Relaxed structures: P63/mmc Co(10-10) on P3121 GaPO4(0001)

4 cells of Co(10-10) on 2 of GaPO4(0001), with [1-21-3] along [1-210]; the film is strained by +4.8% and −1.8% in the plane and −1.6% along its normal. The learned potential PET-MAD placed the film on the substrate, for up to three pairs of terminations. DFT then relaxed up to 6 Å on each side of the interface, with the rest of the substrate held and the rest of the film rigid, and the same atoms of each slab alone.

The interface (Co48Ga12O48P12), relaxed in r2SCAN+rVV10:
120
Lattice="2.4212 4.1936 0 -7.2635 4.1936 0 0 0 48" pbc="T T F"
O -1.464 2.099 7.089
O -3.895 6.525 7.343
O 0.728 1.826 8.372
P -0.837 1.949 8.388
Ga -5.223 7.281 8.358
O -1.665 5.71 8.457
P -3.115 5.874 8.548
O -3.901 4.631 9.014
O 1.206 4.619 9.029
O -1.217 2.87 9.574
O -3.678 7.025 9.65
Ga -0.253 4.249 10.268
Ga -5.021 4.179 10.358
O -6.046 5.518 11.042
O -1.23 5.543 11.042
O 0.737 3.635 11.746
O -4.097 3.656 11.84
P -3.514 2.301 12.229
P 1.329 2.301 12.229
O -2.047 2.497 12.622
O -4.468 6.691 12.622
O 0.598 1.702 13.435
O -1.823 5.895 13.435
Ga -1.096 1.898 14.068
Ga -3.517 6.092 14.068
O -4.194 4.527 14.7
O 0.649 4.527 14.7
O -1.139 3.021 15.514
O -3.56 7.215 15.514
P -5.078 4.194 15.906
P -0.236 4.194 15.906
O -5.982 5.366 16.299
O -1.139 5.366 16.299
O -4.194 3.86 17.112
O 0.649 3.86 17.112
Ga -3.517 2.295 17.745
Ga 1.325 2.295 17.745
O -1.823 2.492 18.378
O -4.244 6.685 18.378
O 0.374 1.696 19.191
O -2.047 5.89 19.191
P -1.093 1.893 19.583
P -3.514 6.086 19.583
O -4.077 4.718 19.976
O 0.765 4.718 19.976
O -1.246 2.825 20.789
O -3.667 7.018 20.789
Ga -5.071 4.194 21.422
Ga -0.229 4.194 21.422
O -6.089 5.562 22.055
O -1.246 5.562 22.055
O -4.077 3.67 22.868
O 0.765 3.67 22.868
P -3.52 2.298 23.268
P -5.902 6.505 23.252
O -4.428 6.702 23.615
O -2.045 2.51 23.66
O 0.653 1.721 24.481
O -1.815 5.876 24.475
Ga -1.055 1.865 25.037
Ga -3.532 6.061 25.084
O 0.843 4.407 25.582
O -4.293 4.52 25.642
O -1.056 3.045 26.519
O -3.522 7.115 26.544
P -5.001 4.07 26.936
P 0.124 4.079 26.897
O -0.62 5.327 27.404
O -5.775 5.115 27.698
O -3.886 3.542 27.881
O 1.033 3.496 27.925
Ga -2.205 2.697 28.228
Co 0.365 3.071 29.74
Co -5.721 5.146 29.653
Co -4.496 3.046 29.792
Co -0.957 5.077 29.802
Co -0.826 0.963 30.467
Co -2 3.029 30.498
Co -3.28 5.148 30.482
Co -4.453 7.238 30.467
Co 0.976 1.994 31.794
Co -5.092 4.123 31.802
Co -0.201 4.107 31.842
Co -1.458 6.2 31.837
Co -1.386 2.031 32.593
Co -2.634 4.111 32.569
Co 2.215 4.119 32.561
Co -3.843 6.215 32.571
Co 0.387 3.048 33.974
Co -4.465 3.062 33.971
Co -5.687 5.146 33.965
Co -0.846 5.144 33.973
Co -0.815 0.967 34.699
Co -2.01 3.075 34.704
Co -3.232 5.166 34.697
Co -4.427 7.271 34.694
Co 0.977 2.003 36.11
Co -5.075 4.099 36.11
Co -0.233 4.099 36.11
Co -1.444 6.196 36.11
Co -1.444 2.003 36.811
Co -2.654 4.099 36.811
Co 2.188 4.099 36.811
Co -3.865 6.196 36.811
Co -4.47 3.051 38.212
Co 0.372 3.051 38.212
Co -5.681 5.148 38.212
Co -0.838 5.148 38.212
Co -0.838 0.954 38.912
Co -2.049 3.051 38.912
Co -3.26 5.148 38.912
Co -4.47 7.245 38.912
Co 0.977 2.003 40.313
Co -5.075 4.099 40.313
Co -0.233 4.099 40.313
Co -1.444 6.196 40.313
Co -1.444 2.003 41.014
Co -2.654 4.099 41.014
Co 2.188 4.099 41.014
Co -3.865 6.196 41.014

The strained slab of P63/mmc Co(10-10) alone (Co48), relaxed in r2SCAN+rVV10:
48
Lattice="2.4212 4.1936 0 -7.2635 4.1936 0 0 0 25.6" pbc="T T F"
Co -4.451 3.068 7.216
Co 0.392 3.068 7.216
Co -5.661 5.165 7.216
Co -0.819 5.165 7.216
Co -0.819 0.971 7.832
Co -2.03 3.068 7.832
Co -3.24 5.165 7.832
Co -4.451 7.261 7.832
Co 0.997 2.019 9.244
Co -5.056 4.116 9.244
Co -0.214 4.116 9.244
Co -1.424 6.213 9.244
Co -1.424 2.019 9.962
Co -2.635 4.116 9.962
Co 2.208 4.116 9.962
Co -3.845 6.213 9.962
Co -4.451 3.068 11.378
Co 0.392 3.068 11.378
Co -5.661 5.165 11.378
Co -0.819 5.165 11.378
Co -0.819 0.971 12.09
Co -2.03 3.068 12.09
Co -3.24 5.165 12.09
Co -4.451 7.261 12.09
Co 0.997 2.019 13.5
Co -5.056 4.116 13.5
Co -0.214 4.116 13.5
Co -1.424 6.213 13.5
Co -1.424 2.019 14.201
Co -2.635 4.116 14.201
Co 2.208 4.116 14.201
Co -3.845 6.213 14.201
Co -4.451 3.068 15.602
Co 0.392 3.068 15.602
Co -5.661 5.165 15.602
Co -0.819 5.165 15.602
Co -0.819 0.971 16.302
Co -2.03 3.068 16.302
Co -3.24 5.165 16.302
Co -4.451 7.261 16.302
Co 0.997 2.019 17.703
Co -5.056 4.116 17.703
Co -0.214 4.116 17.703
Co -1.424 6.213 17.703
Co -1.424 2.019 18.403
Co -2.635 4.116 18.403
Co 2.208 4.116 18.403
Co -3.845 6.213 18.403
